Relaxed surfaces of Cu3PSe4 (Pmn21)

Miller indices refer to the conventional cell with roughly a = 7.7 Å, b = 6.7 Å, c = 6.4 Å. A slab's termination, or an adsorbate's site, needn't be the most stable one. Unless it was free, the lattice is the bulk crystal's, which may come from another functional.

A (013) slab (36 Cu, 12 P and 48 Se atoms), relaxed in r2SCAN+rVV10 with the first 37 atoms held:
96
Lattice="7.6333 0 0 0 20.8917 0 0 0 26.0877" pbc="T T F"
P 0 6.202 10.949
Cu 3.817 6.315 10.902
Se 0 13.174 11.104
Se 3.817 13.416 11.146
Cu 0 15.55 11.288
P 3.817 15.669 11.261
Se 3.817 1.825 11.393
Se 0 1.652 11.567
Cu 1.88 3.038 12.025
Cu 5.754 3.038 12.025
Se 1.959 10.16 12.233
Se 5.674 10.16 12.233
Cu 1.937 12.552 12.322
Cu 5.696 12.552 12.322
Se 1.857 19.507 12.584
Se 5.776 19.507 12.584
Cu 3.817 20.886 12.919
P 0 20.774 12.966
Se 0 6.854 13.122
Se 3.817 7.096 13.163
Cu 0 9.23 13.306
P 3.817 9.349 13.278
Se 3.817 16.397 13.41
Se 0 16.224 13.584
Cu 1.88 17.609 14.042
Cu 5.754 17.609 14.042
Se 1.959 3.84 14.25
Se 5.674 3.84 14.25
Cu 1.937 6.232 14.339
Cu 5.696 6.232 14.339
Se 1.857 13.187 14.601
Se 5.776 13.187 14.601
Cu 3.817 14.566 14.936
P 0 14.454 14.983
Se 0 0.534 15.139
Se 3.817 0.776 15.18
P 3.817 3.029 15.296
Se 0 4.526 6.631
Se 3.817 14.265 6.926
Se 3.817 5.097 7.28
P 3.817 7.252 7.257
Se 0 14.324 7.617
Cu 0 6.295 8.003
Se 1.97 1.824 8.158
Se 5.663 1.824 8.158
Cu 1.682 4.241 8.257
Cu 5.952 4.241 8.257
Cu 2.224 15.095 8.328
Cu 5.409 15.095 8.328
Se 1.839 11.309 8.441
Se 5.794 11.309 8.441
Cu 3.817 12.807 8.779
Se 0 19.413 8.77
P 0 12.494 8.904
Se 3.817 19.754 9.126
Cu 0 0.821 9.216
P 3.817 1.1 9.219
Se 3.817 8.081 9.366
Se 0 8.001 9.538
Cu 1.917 9.45 9.925
Cu 5.717 9.45 9.925
Se 1.955 16.519 10.195
Se 5.678 16.519 10.195
Cu 1.777 19.04 10.209
Cu 5.856 19.04 10.209
Se 1.864 4.92 10.567
Se 5.77 4.92 10.567
Cu 0 2.902 15.321
Se 3.817 10.244 15.382
Se 0 9.973 15.62
Cu 1.837 11.383 16.274
Cu 5.796 11.383 16.274
Se 2.055 18.392 16.28
Se 5.578 18.392 16.28
Cu 3.817 8.16 16.417
Cu 1.948 20.826 16.438
Cu 5.685 20.826 16.438
Se 1.802 7.003 16.62
Se 5.832 7.003 16.62
Cu 0 17.399 16.759
P 0 8.38 17.249
Se 0 15.054 17.197
Se 3.817 15.292 17.226
Se 3.817 3.696 17.507
Cu 1.782 4.874 17.49
Cu 5.851 4.874 17.49
Se 0 3.436 17.642
P 3.817 17.581 17.577
Cu 1.947 13.832 17.668
Cu 5.686 13.832 17.668
Cu 3.817 1.474 18.394
Se 2.586 11.788 18.456
Se 5.048 11.788 18.456
Se 1.756 0.404 18.744
Se 5.877 0.404 18.744
P 0 1.778 19.28

A (011) slab (18 Cu, 6 P and 24 Se atoms), relaxed in r2SCAN+rVV10 with the first 19 atoms held:
48
Lattice="7.6333 0 0 0 9.1851 0 0 0 27.4255" pbc="T T F"
Se 0 7.153 11.179
Cu 1.937 3.3 11.658
Cu 5.696 3.3 11.658
Se 1.959 1.112 12.629
Se 5.674 1.112 12.629
Cu 3.817 6.258 13.122
P 0 6.177 13.214
Se 1.857 4.871 13.427
Se 5.776 4.871 13.427
P 3.817 0.843 13.924
Cu 0 0.747 14.001
Se 3.817 7.953 14.81
Se 0 7.717 14.879
Se 3.817 2.44 15.535
Cu 1.88 3.807 15.57
Cu 5.754 3.807 15.57
Se 0 2.361 15.767
Cu 1.937 7.693 16.246
Cu 5.696 7.693 16.246
Se 2.028 5.535 7.897
Se 5.605 5.535 7.897
P 0 2.097 8.423
Se 1.765 0.609 8.641
Se 5.868 0.609 8.641
Cu 1.263 7.569 8.595
Cu 6.37 7.569 8.595
Cu 3.817 1.622 8.997
P 3.817 5.527 9.254
Cu 0 5.503 9.391
Se 3.817 3.538 10.315
Se 0 3.318 10.353
Cu 1.936 8.675 10.85
Cu 5.698 8.675 10.85
Se 3.817 7.182 10.881
Se 1.96 5.497 17.185
Se 5.673 5.497 17.185
Cu 3.817 1.637 17.847
P 0 1.502 17.866
Se 1.877 0.14 17.978
Se 5.756 0.14 17.978
P 3.817 5.217 18.546
Cu 0 5.28 18.644
Se 0 2.944 19.424
Se 3.817 3.303 19.519
Cu 1.364 7.632 19.515
Cu 6.269 7.632 19.515
Se 3.817 6.952 19.939
Se 0 6.324 20.767

A (012) slab (24 Cu, 8 P and 32 Se atoms), relaxed in r2SCAN+rVV10 with the first 24 atoms held:
64
Lattice="7.6333 0 0 0 14.7106 0 0 0 25.1097" pbc="T T F"
Se 3.817 14.025 10.485
Se 0 13.878 10.681
Cu 1.88 0.602 10.945
Cu 5.754 0.602 10.945
P 3.817 7.026 11.321
Cu 0 6.912 11.364
Se 0 4.533 11.508
Se 3.817 4.778 11.516
Se 1.857 11.009 12.105
Se 5.776 11.009 12.105
Cu 3.817 12.421 12.248
P 0 12.316 12.31
Cu 1.937 4.084 12.8
Cu 5.696 4.084 12.8
Se 1.959 1.703 13.039
Se 5.674 1.703 13.039
Se 3.817 8.042 13.35
Se 0 7.894 13.546
Cu 1.88 9.329 13.81
Cu 5.754 9.329 13.81
Cu 0 0.928 14.229
P 3.817 1.042 14.186
Se 0 13.26 14.373
Se 3.817 13.505 14.381
Se 3.817 5.078 7.125
Se 2.043 13.289 7.18
Se 5.59 13.289 7.18
Se 0 5.242 7.874
Se 0 10.328 8.324
Cu 1.271 0.339 8.399
Cu 6.363 0.339 8.399
Cu 2.259 6.093 8.449
Cu 5.375 6.093 8.449
Cu 0 12.705 8.476
P 3.817 12.799 8.477
Se 3.817 10.611 8.787
Se 1.869 2.393 9.228
Se 5.764 2.393 9.228
Cu 3.817 4.042 9.226
P 0 3.663 9.419
Cu 1.704 10.194 9.868
Cu 5.929 10.194 9.868
Se 1.952 7.691 10.152
Se 5.682 7.691 10.152
Se 1.909 5.112 14.942
Se 5.724 5.112 14.942
P 0 6.405 15.267
Cu 3.817 6.572 15.251
Cu 1.954 12.868 15.746
Cu 5.679 12.868 15.746
Se 2.054 10.47 15.871
Se 5.579 10.47 15.871
Cu 1.803 3.145 16.103
Cu 5.83 3.145 16.103
Se 3.817 1.954 16.287
Cu 0 9.485 16.402
Se 0 1.774 16.467
Se 0 7.286 17.222
Se 3.817 7.627 17.325
P 3.817 9.811 17.314
Cu 3.817 14.566 17.443
Se 1.745 13.602 17.976
Se 5.888 13.602 17.976
P 0 0.344 18.306

A (100) slab (12 Cu, 4 P and 16 Se atoms), relaxed in r2SCAN+rVV10 with the first 16 atoms held:
32
Lattice="6.3524 0 0 0 6.6342 0 0 0 27.5492" pbc="T T F"
P 3.199 1.145 10.887
Se 5.467 1.185 10.887
Cu 0.012 5.611 10.887
Se 2.404 5.667 10.887
Se 2.45 2.236 12.744
Cu 0.085 2.147 12.824
Se 5.626 4.399 12.846
Cu 3.262 4.487 12.766
Cu 3.188 1.023 14.703
Se 5.58 0.967 14.703
Se 2.291 5.449 14.703
P 0.023 5.489 14.703
Cu 0.085 2.147 16.583
Se 5.626 4.399 16.561
Cu 3.262 4.487 16.64
Se 2.45 2.236 16.663
Se 2.283 5.419 6.88
Se 5.686 0.988 7.008
P 0.025 5.481 7.012
Cu 3.493 0.613 7.688
Cu 0.053 2.192 8.934
Se 5.635 4.447 8.949
Cu 3.261 4.601 8.879
Se 2.439 2.254 9.052
Se 5.497 1.11 18.545
P 3.192 1.159 18.526
Cu 6.343 5.451 18.642
Se 2.443 5.648 18.599
Cu 0.066 2.93 19.675
Cu 3.793 4.144 19.899
Se 2.351 2.306 20.239
Se 5.774 4.797 20.816

A (112) slab (24 Cu, 8 P and 32 Se atoms), relaxed in r2SCAN+rVV10 with the first 24 atoms held:
64
Lattice="10.1133 0 0 -1.4095 11.8594 0 0 0 24.7231" pbc="T T F"
P 2.222 7.084 10.39
Se 2.878 11.544 10.435
Se 0.837 5.313 10.572
Cu -0.01 0.754 10.718
Cu 8.757 6.061 11.113
Se -0.775 10.361 11.132
Se 7.297 4.179 11.346
Cu 5.152 11.627 11.257
Cu 5.023 4.887 11.771
Se 5.835 9.373 11.812
Se 3.575 2.999 11.906
Cu 1.418 10.531 12.039
Se 2.248 8.325 12.289
Cu 1.481 3.978 12.434
Se -0.012 2.121 12.651
P 7.953 9.441 12.657
P 7.984 2.856 13.072
Se 8.639 7.315 13.118
Se 6.598 1.084 13.254
Cu 4.342 8.385 13.4
Cu 4.405 1.832 13.795
Se 4.986 6.132 13.814
Cu 0.8 7.398 13.94
Se 1.536 11.81 14.028
Se 8.489 10.236 7.133
Se 8.634 3.848 7.479
P 6.512 11.382 7.51
Se 5.176 9.562 7.732
P 7.146 5.46 7.928
Se 4.914 2.482 8.284
Cu -0.399 11.61 8.417
Se 1.533 8.248 8.613
Cu 3.154 9.959 8.729
Cu 0.384 3.859 8.818
Cu 5.25 4.689 8.808
Cu -0.699 9.096 9.035
Se 1.541 1.821 9.112
Cu 7.187 2.907 9.183
Se 7.884 7.144 9.213
Se 8.002 0.676 9.584
Cu 5.881 8.346 9.649
P 3.654 1.796 9.979
Se 4.423 6.472 10.045
Se 7.903 10.704 14.545
Cu 0.733 0.795 14.649
Se 1.493 5.093 14.558
Se 8.152 4.131 14.935
Cu 7.124 6.53 14.864
Se 4.277 9.834 15.3
Cu 5.737 11.743 15.278
P 3.649 5.288 15.432
Cu 0.354 3.287 15.613
Se 4.303 3.118 15.846
P 2.077 10.496 15.829
Cu 8.535 8.913 15.928
Se 0.818 8.625 16.026
Cu 6.591 2.733 16.1
Cu 2.4 1.805 16.32
Cu 5.396 8.047 16.425
Se 0.107 1.381 16.903
Se 7.46 7.234 17.055
Se 7.68 1.06 17.196
Se 3.717 6.488 17.204
Se 2.013 11.817 17.533

A (113) slab (36 Cu, 12 P and 48 Se atoms), relaxed in r2SCAN+rVV10 with the first 36 atoms held:
96
Lattice="10.1133 0 0 2.9424 16.3099 0 0 0 25.6979" pbc="T T F"
Se 0.634 1.608 10.827
Cu 10.103 3.899 10.789
Se 4.34 9.541 10.971
Cu 5.833 11.409 11.062
Cu 6.561 2.836 11.159
Se 7.245 0.522 11.336
Se 10.95 8.419 11.395
P 2.222 10.197 11.507
Se 6.6 15.72 11.634
Cu 2.828 1.627 11.75
Se 7.297 7.173 11.972
Cu 8.757 9.068 12.052
P 9.362 0.45 12.18
Se 3.575 5.918 12.33
Se 2.878 14.588 12.285
Cu 5.023 7.802 12.508
Cu 8.694 15.597 12.74
Se 9.338 13.306 12.777
Se 10.101 4.929 12.921
Cu 1.481 6.797 13.013
Cu 5.152 14.534 13.11
Se 6.598 3.807 13.345
Se 5.835 12.22 13.286
P 7.984 5.585 13.457
Se 2.248 11.108 13.584
Cu 11.531 13.325 13.7
Se 2.945 2.562 13.922
Cu 4.405 4.456 14.002
P 7.953 12.148 14.13
Se 8.639 9.976 14.235
Se 9.336 1.306 14.28
Cu 0.671 3.19 14.458
Se 4.986 8.694 14.727
Cu 4.342 10.985 14.69
Se 5.749 0.317 14.871
Cu 7.243 2.185 14.963
Se 9.939 1.998 7.077
Se 2.269 8.498 7.203
Se 5.945 9.412 7.33
Se 6.609 1.13 7.529
P 7.938 2.93 7.57
Se 12.115 14.918 7.989
Se 5.788 16.262 8.061
P 8.058 9.553 8.189
Cu 1.001 3.4 8.395
Se 8.751 7.436 8.37
Cu 1.956 10.317 8.44
Cu 5.36 11.306 8.41
Cu 4.548 1.532 8.487
Cu 0.441 0.321 8.749
Cu 4.063 8.623 8.729
Se 4.988 6.298 8.859
Se 8.599 14.047 8.915
Cu 11.066 7.852 9.028
Cu 10.3 15.792 9.138
Se 1.568 5.316 9.445
P 6.587 14.798 9.524
Se 4.978 13.16 9.649
Se 8.016 3.948 9.67
Cu 7.211 6.201 9.758
Se 11.615 11.872 10.021
Cu 2.697 14.083 9.987
P 3.696 5.118 10.202
Se 4.289 2.905 10.375
Se 7.875 10.451 10.368
Cu 9.26 12.379 10.519
Se 1.461 7.682 15.217
Cu 10.869 10.043 15.165
Se 5.064 15.544 15.284
P 3.627 0.943 15.415
Se 8.04 6.652 15.532
Se 11.746 14.152 15.846
Cu 7.104 8.89 15.868
Cu 12.985 16.158 16.034
Cu 10.23 6.02 16.109
P 3.559 7.591 16.14
Se 4.223 5.359 16.201
Se 8.131 13.137 16.269
Cu 5.879 13.673 16.342
Cu 6.506 5.215 16.489
Cu 9.629 15.117 16.602
Se 10.683 3.865 16.786
Se 4.357 12.018 16.848
Cu 2.867 3.734 17.131
Se 7.152 3.102 17.17
Cu 8.914 11.184 17.321
Se 11.197 10.854 17.377
Se 3.656 1.568 17.569
P 12.345 12.78 17.602
Cu 5.129 9.957 17.699
Cu 5.95 1.159 17.829
Se 7.366 9.69 18.034
Se 9.575 0.682 18.186
Se 3.521 8.327 18.157
P 9.141 3.001 18.295
Se 10.345 15.987 18.74

A (103) slab (36 Cu, 12 P and 48 Se atoms), relaxed in r2SCAN+rVV10 with the first 36 atoms held:
96
Lattice="6.6342 0 0 0 23.7646 0 0 0 26.2375" pbc="T T F"
P 5.489 11.027 11.006
P 1.145 22.91 11.006
Se 5.449 3.065 11.151
Se 1.185 14.948 11.151
Cu 4.487 0.94 11.569
Cu 2.147 12.822 11.569
Se 2.236 4.911 11.828
Se 4.399 16.793 11.828
Cu 1.023 2.825 12.016
Cu 5.611 14.708 12.016
Se 5.667 6.713 12.28
Se 0.967 18.595 12.28
Cu 4.487 4.672 12.604
Cu 2.147 16.555 12.604
Se 2.236 8.491 12.821
Se 4.399 20.373 12.821
P 1.145 6.5 13.046
P 5.489 18.383 13.046
Se 5.449 10.421 13.191
Se 1.185 22.303 13.191
Cu 4.487 8.295 13.609
Cu 2.147 20.177 13.609
Se 4.399 0.384 13.868
Se 2.236 12.266 13.868
Cu 1.023 10.181 14.056
Cu 5.611 22.063 14.056
Se 0.967 2.186 14.321
Se 5.667 14.068 14.321
Cu 2.147 0.146 14.645
Cu 4.487 12.028 14.645
Se 4.399 3.964 14.861
Se 2.236 15.846 14.861
P 5.489 1.974 15.087
P 1.145 13.856 15.087
Se 1.185 5.894 15.232
Se 5.449 17.777 15.232
Se 1.165 0.597 6.603
Se 5.469 12.479 6.603
Se 4.455 2.179 7.752
Se 2.18 14.061 7.752
Cu 4.909 10.933 8.119
Cu 1.725 22.815 8.119
Cu 6.159 0.485 8.228
Se 0.988 3.951 8.239
Cu 0.475 12.368 8.228
Se 5.646 15.833 8.239
Cu 2.091 1.772 8.421
Cu 4.543 13.655 8.421
Se 4.436 5.703 8.708
Se 2.198 17.586 8.708
Se 1.194 7.64 8.757
Se 5.44 19.522 8.757
P 5.491 3.739 8.96
P 1.143 15.621 8.96
Cu 2.117 5.65 9.512
Cu 4.517 17.532 9.512
Se 4.407 9.415 9.771
Se 2.227 21.297 9.771
Cu 5.819 7.311 9.896
Cu 0.816 19.193 9.896
Se 1.012 11.194 10.232
Se 5.622 23.077 10.232
Cu 2.04 8.961 10.449
Cu 4.594 20.843 10.449
Se 2.237 1.164 10.775
Se 4.397 13.046 10.775
Cu 2.141 3.754 15.699
Cu 4.493 15.636 15.699
Se 4.432 7.756 15.897
Se 2.202 19.638 15.897
Cu 5.611 5.643 16.179
Cu 1.023 17.526 16.179
Se 0.924 9.417 16.324
Se 5.711 21.299 16.324
Cu 2.219 7.447 16.739
Cu 4.415 19.33 16.739
Se 4.48 11.224 16.906
Se 2.154 23.106 16.906
Cu 2.171 11.192 17.063
Cu 4.463 23.074 17.063
Se 5.409 1.44 17.324
Se 1.225 13.322 17.324
P 5.516 9.166 17.362
P 1.118 21.048 17.362
Cu 1.104 1.302 17.603
Cu 5.53 13.184 17.603
Se 2.23 3.271 18.02
Se 4.405 15.154 18.02
Cu 4.557 3.531 18.052
Cu 2.077 15.414 18.052
Se 5.745 5.416 18.54
Se 0.889 17.298 18.54
Se 2.384 6.738 18.955
Se 4.25 18.62 18.955
P 1.193 4.949 19.37
P 5.441 16.832 19.37

A (210) slab (24 Cu, 8 P and 32 Se atoms), relaxed in r2SCAN+rVV10:
64
Lattice="6.3524 0 0 0 15.3074 0 0 0 25.2807" pbc="T T F"
Se 2.546 4.936 6.773
P 6.249 0.947 6.996
Se 2.136 0.98 7.052
Se 2.51 8.695 7.133
Se 2.451 12.38 7.16
Cu 0.566 4.537 7.784
Cu 0.335 8.616 7.942
Se 5.476 10.597 7.925
Cu 0.32 12.606 8.02
Se 5.419 2.807 8.131
Cu 2.936 3.035 8.081
Cu 3.254 6.643 8.202
P 3.188 10.54 8.22
Cu 3.046 14.454 8.245
Se 5.448 14.534 8.331
Se 5.649 6.543 8.381
Cu 0.1 10.517 10.115
Cu 0.013 2.896 10.305
Se 2.345 6.624 10.442
Se 2.476 10.566 10.384
Se 2.393 2.872 10.463
P 0.065 6.654 10.508
Se 2.348 14.516 10.544
Cu 6.313 14.478 10.552
Cu 3.266 8.563 11.446
Se 5.646 8.6 11.402
Se 5.617 12.377 11.494
Cu 3.252 12.541 11.504
P 3.163 1.047 11.594
Se 5.444 1.12 11.622
Cu 3.237 4.785 11.626
Se 5.625 4.805 11.575
Cu 0.061 8.619 13.655
Se 2.449 8.599 13.706
Se 2.268 12.284 13.659
P 6.339 12.357 13.687
Cu 0.076 0.863 13.777
Se 2.441 1.028 13.786
Cu 0.09 4.841 13.835
Se 2.47 4.805 13.879
Cu 3.137 14.234 14.729
Se 5.524 14.196 14.737
P 3.241 6.75 14.773
Se 5.521 6.78 14.839
Se 5.57 10.532 14.818
Se 5.652 2.838 14.897
Cu 3.189 10.508 14.976
Cu 3.276 2.887 15.165
Se 2.472 6.861 16.9
Se 2.272 14.178 16.95
Cu 6.222 14.258 17.036
P 0.012 2.864 17.061
Cu 0.077 6.761 17.079
Se 2.242 10.597 17.149
Cu 6.112 10.37 17.199
Cu 3.496 0.798 17.261
Cu 3.511 4.788 17.338
Se 2.3 2.807 17.356
Cu 3.742 8.867 17.497
Se 5.627 1.025 18.12
Se 5.686 4.709 18.148
Se 5.312 12.424 18.229
P 3.073 12.457 18.285
Se 5.722 8.468 18.508

A (013) slab (36 Cu, 12 P and 48 Se atoms), relaxed in r2SCAN+rVV10 with the first 36 atoms held:
96
Lattice="7.6333 0 0 0 20.8917 0 0 0 26.3322" pbc="T T F"
Se 1.959 10.16 11.104
Se 5.674 10.16 11.104
Cu 1.937 12.552 11.193
Cu 5.696 12.552 11.193
Se 1.857 19.507 11.455
Se 5.776 19.507 11.455
P 0 20.774 11.837
Cu 3.817 20.886 11.79
Se 0 6.854 11.993
Se 3.817 7.096 12.035
P 3.817 9.349 12.15
Cu 0 9.23 12.177
Se 3.817 16.397 12.281
Se 0 16.224 12.455
Cu 1.88 17.609 12.913
Cu 5.754 17.609 12.913
Se 1.959 3.84 13.122
Se 5.674 3.84 13.122
Cu 1.937 6.232 13.211
Cu 5.696 6.232 13.211
Se 1.857 13.187 13.473
Se 5.776 13.187 13.473
Cu 3.817 14.566 13.808
P 0 14.454 13.855
Se 0 0.534 14.01
Se 3.817 0.776 14.052
Cu 0 2.91 14.194
P 3.817 3.029 14.167
Se 3.817 10.077 14.298
Se 0 9.904 14.472
Cu 1.88 11.289 14.93
Cu 5.754 11.289 14.93
Se 1.959 18.412 15.139
Se 5.674 18.412 15.139
Cu 1.937 20.803 15.228
Cu 5.696 20.803 15.228
Se 1.808 1.368 7.097
Se 1.854 11.058 7.432
Se 5.859 11.074 7.405
Se 7.631 19.158 7.557
Se 3.828 8.087 7.772
P 0.039 12.327 7.851
P 3.799 0.9 8.078
Cu 3.859 12.065 8.143
Se 3.783 19.578 8.165
Cu 1.515 3.27 8.282
Se 0.003 8.016 8.451
Cu 0.257 0.248 8.595
Cu 2.131 9.14 8.928
Cu 5.523 9.167 8.911
Se 2.011 16.398 8.989
Se 5.705 16.465 9.016
Cu 1.697 18.784 9.119
Cu 5.944 18.939 9.131
Se 5.782 5.015 9.307
Se 1.903 5.14 9.493
Cu 3.979 6.72 9.636
P 7.566 6.267 9.792
Se 0.005 13.145 9.998
Se 3.828 13.457 10.058
Cu 0.03 15.552 10.114
P 3.859 15.757 10.079
Se 3.763 1.796 10.254
Se 7.576 1.684 10.418
Cu 1.86 3.085 10.842
Cu 5.639 3.152 10.809
Se 5.798 6.864 15.449
Se 1.918 6.917 15.482
P 0.015 8.124 15.877
Cu 3.9 8.315 15.914
Se 0.017 15.274 15.994
Se 3.814 15.392 16.12
Se 3.917 3.849 16.334
P 3.816 17.692 16.259
Cu -0.001 17.752 16.431
Se 7.505 3.592 16.531
Cu 1.81 4.824 16.472
Cu 1.941 14.201 16.758
Cu 5.706 14.249 16.759
Cu 5.855 5.202 17.229
Se 2.013 11.962 17.242
Se 5.653 11.997 17.204
Cu 3.82 1.726 17.343
Se 1.773 0.613 17.517
Se 5.846 0.574 17.539
Cu 7.632 10.864 17.692
Se 7.573 8.563 18.071
P 7.615 1.961 18.152
Se 3.618 9 18.151
Cu 1.349 19.3 18.223
Cu 6.287 19.273 18.243
Se 3.814 18.506 18.292
Cu 5.448 7.522 18.427
P 3.877 11.223 18.512
Se 0.019 17.53 18.78
Se 4.604 5.532 19.105

A (001) slab (12 Cu, 4 P and 16 Se atoms), relaxed in r2SCAN+rVV10 with the first 16 atoms held:
32
Lattice="6.6342 0 0 0 7.6333 0 0 0 24.6395" pbc="T T F"
Se 5.449 3.817 10.246
Se 5.667 0 10.359
Se 2.236 1.857 10.405
Se 2.236 5.776 10.405
Cu 1.023 3.817 11.144
P 1.145 0 11.154
Cu 4.487 1.88 11.217
Cu 4.487 5.754 11.217
Se 1.185 0 13.422
Se 0.967 3.817 13.536
Se 4.399 1.959 13.581
Se 4.399 5.674 13.581
Cu 5.611 0 14.32
P 5.489 3.817 14.331
Cu 2.147 1.937 14.393
Cu 2.147 5.696 14.393
Se 1.145 0 6.875
Se 4.413 1.978 7.174
Se 0.946 3.817 7.174
Se 4.413 5.655 7.174
Cu 5.663 0 7.877
Cu 2.096 1.828 7.953
P 5.46 3.817 7.954
Cu 2.096 5.805 7.953
Se 5.797 0 16.723
Se 5.427 3.817 16.657
Se 2.172 1.793 16.797
Se 2.172 5.84 16.797
Cu 1.08 3.817 16.995
Cu 4.424 1.774 17.054
Cu 4.424 5.859 17.054
P 1.143 0 17.841

A (121) slab (24 Cu, 8 P and 32 Se atoms), relaxed in r2SCAN+rVV10 with the first 28 atoms held:
64
Lattice="9.9308 0 0 1.8039 11.8059 0 0 0 27.4258" pbc="T T F"
Se 8.393 2.072 11.511
Cu 9.289 4.275 11.581
P 2.919 2.677 11.707
Se 2.37 10.577 11.87
Se 5.728 9.051 12.104
Cu 6.761 11.239 12.124
Cu 10.191 9.629 12.39
Se 7.838 5.87 12.558
Se 1.468 4.142 12.654
Cu 2.336 6.325 12.973
Se 3.428 0.985 13.111
Cu 5.86 4.622 13.175
Se 8.74 11.124 13.512
P 7.885 1.391 13.601
Cu 3.238 11.678 13.782
Se 10.693 7.836 13.893
Se 4.33 6.111 14.255
Cu 5.226 8.314 14.325
P 8.787 6.716 14.451
Se 6.434 2.81 14.614
Se 9.791 1.284 14.848
Cu 0.894 3.472 14.868
Cu 4.324 1.862 15.133
Se 3.775 9.909 15.301
Se 7.336 8.181 15.398
Cu 8.203 10.364 15.717
Se 9.295 5.024 15.854
Cu 1.796 8.661 15.919
Se 7.976 9.5 7.146
Se 8.593 0.13 8.392
Cu 7.654 7.671 8.499
Cu 2.361 10.726 8.557
Se 4.281 9.544 8.718
P 8.746 10.463 8.936
Cu 4.762 11.754 9.346
Se 7.163 5.647 9.383
Se 5.323 0.066 9.78
Se 1.941 1.976 9.802
Cu 5.09 6.065 10.299
Se 9.304 8.777 10.329
Cu 9.954 0.588 10.395
Cu 6.191 1.919 10.782
Se 2.999 7.01 10.777
Cu 7.171 7.542 10.937
P 3.814 9.068 10.871
Se 4.841 3.77 11.143
Cu 7.074 4.414 16.155
Se 2.85 3.368 16.309
P 3.804 5.387 16.334
Se 4.875 0.089 16.634
Cu 9.688 0.047 16.874
Se 10.101 10.027 17.024
P 4.833 10.812 17.144
Se 2.393 6.817 17.446
Cu 10.073 6.409 17.544
Cu 6.66 7.509 17.61
Se 5.612 5.321 17.668
Se 1.738 0.647 18.034
Se 5.334 9.226 18.62
Cu 3.095 8.576 18.826
Se 8.601 7.321 19.035
Cu 2.27 10.939 19.146
P 9.324 9.476 19.18
Se 11.299 9.214 20.307

A (121) slab (24 Cu, 8 P and 32 Se atoms), relaxed in r2SCAN+rVV10 with the first 28 atoms held:
64
Lattice="9.9308 0 0 1.8039 11.8059 0 0 0 27.4258" pbc="T T F"
Se 8.393 2.072 11.511
Cu 9.289 4.275 11.581
P 2.919 2.677 11.707
Se 2.37 10.577 11.87
Se 5.728 9.051 12.104
Cu 6.761 11.239 12.124
Cu 10.191 9.629 12.39
Se 7.838 5.87 12.558
Se 1.468 4.142 12.654
Cu 2.336 6.325 12.973
Se 3.428 0.985 13.111
Cu 5.86 4.622 13.175
Se 8.74 11.124 13.512
P 7.885 1.391 13.601
Cu 3.238 11.678 13.782
Se 10.693 7.836 13.893
Se 4.33 6.111 14.255
Cu 5.226 8.314 14.325
P 8.787 6.716 14.451
Se 6.434 2.81 14.614
Se 9.791 1.284 14.848
Cu 0.894 3.472 14.868
Cu 4.324 1.862 15.133
Se 3.775 9.909 15.301
Se 7.336 8.181 15.398
Cu 8.203 10.364 15.717
Se 9.295 5.024 15.854
Cu 1.796 8.661 15.919
Se 7.95 9.513 7.146
Se 8.581 0.111 8.395
Cu 7.555 7.667 8.447
Cu 2.354 10.717 8.562
Se 4.282 9.547 8.722
P 8.733 10.445 8.947
Se 7.141 5.642 9.362
Cu 4.76 11.756 9.35
Se 5.32 0.069 9.787
Se 1.938 1.979 9.802
Cu 5.081 6.072 10.291
Se 9.297 8.769 10.342
Cu 9.952 0.585 10.39
Cu 6.192 1.927 10.78
Se 2.994 7.014 10.778
Cu 7.175 7.543 10.912
P 3.812 9.07 10.875
Se 4.839 3.777 11.143
Cu 7.075 4.414 16.154
Se 2.85 3.369 16.309
P 3.805 5.387 16.334
Se 4.879 0.092 16.636
Cu 9.691 0.05 16.878
Se 10.102 10.031 17.025
P 4.836 10.813 17.143
Se 2.398 6.822 17.449
Cu 10.079 6.413 17.537
Cu 6.662 7.511 17.61
Se 5.613 5.323 17.666
Se 1.743 0.65 18.033
Se 5.338 9.231 18.622
Cu 3.099 8.581 18.83
Se 8.606 7.325 19.03
Cu 2.275 10.944 19.148
P 9.33 9.479 19.179
Se 11.304 9.219 20.309

A (212) slab (30 Cu, 10 P and 40 Se atoms), relaxed in r2SCAN+rVV10 with the first 28 atoms held:
80
Lattice="9.9308 0 0 -4.0634 14.1383 0 0 0 25.1137" pbc="T T F"
P 6.983 0.237 10.911
Cu 8.387 3.805 10.931
Cu -0.008 7.189 10.946
Cu 1.434 10.887 10.965
Se 8.89 1.472 11.109
Se 0.566 4.879 11.061
Se 3.428 12.183 11.067
Se 1.971 8.564 11.17
Cu 3.422 1.61 11.739
Cu 4.958 5.269 11.652
P -2.046 12.227 11.702
Cu 6.4 8.692 11.773
Se 5.532 0.877 12.533
Se 6.936 4.368 12.714
Se -1.538 7.771 12.69
Se -0.139 11.414 12.653
Cu -0.008 0.963 13.237
P 2.919 8.15 13.202
Cu 4.324 11.718 13.222
Cu 1.434 4.661 13.256
Se 3.428 5.957 13.358
Se 4.826 9.385 13.4
Se -3.497 12.791 13.352
Se 1.971 2.338 13.461
Cu 0.894 13.181 13.944
P 7.885 6.001 13.993
Cu -0.641 9.522 14.03
Cu 6.4 2.466 14.064
Se 5.981 13.171 7.512
P 2.019 9.411 7.693
Se 2.761 5.813 7.988
Se 4.142 9.826 8.022
Cu 3.998 14.013 8.006
Se 1.387 2.501 8.135
Cu 1.117 7.401 8.081
Cu -0.647 3.448 8.284
P 6.833 6.572 8.374
Se 0.619 10.948 8.684
Se 6.075 0.592 8.798
Se 7.279 4.328 8.759
Se -1.085 7.639 8.826
Cu 5.566 2.841 9.068
Cu -1.34 9.892 9.239
Cu 4.954 11.844 9.195
Cu 0.287 0.591 9.29
Cu 3.417 7.88 9.25
P 2.053 4.227 9.406
Cu 0.36 13.163 9.423
Se 5.493 7.122 10.212
Se 6.819 10.662 10.445
Se -1.589 13.998 10.387
Se 3.897 3.515 10.498
Se 1.435 8.819 14.8
Se 8.412 1.519 14.981
Se -0.127 5.177 14.955
Se 2.858 12.23 15.01
P 2.788 1.99 15.564
Se 4.784 3.224 15.625
Cu 4.278 5.549 15.56
Se 6.457 6.6 15.634
Cu 5.761 8.946 15.605
Cu -2.748 12.503 15.605
Se -0.768 13.878 15.567
Se -2.131 10.189 15.727
Cu 0.875 7.006 16.284
P 3.904 13.824 16.314
Cu -0.719 3.26 16.484
Cu 2.358 10.286 16.462
Se 1.524 2.719 17.147
Cu 6.316 2.497 17.225
Se 3.094 6.673 17.222
Se 4.079 8.856 17.234
Cu 0.633 13.185 17.241
Se 5.634 13.008 17.285
Cu 7.944 6.171 17.411
P -1.342 9.903 17.894
Se 6.557 0.28 17.96
Se 0.671 10.99 17.971
Se 7.761 4.024 18.131
Se -0.488 7.791 18.075
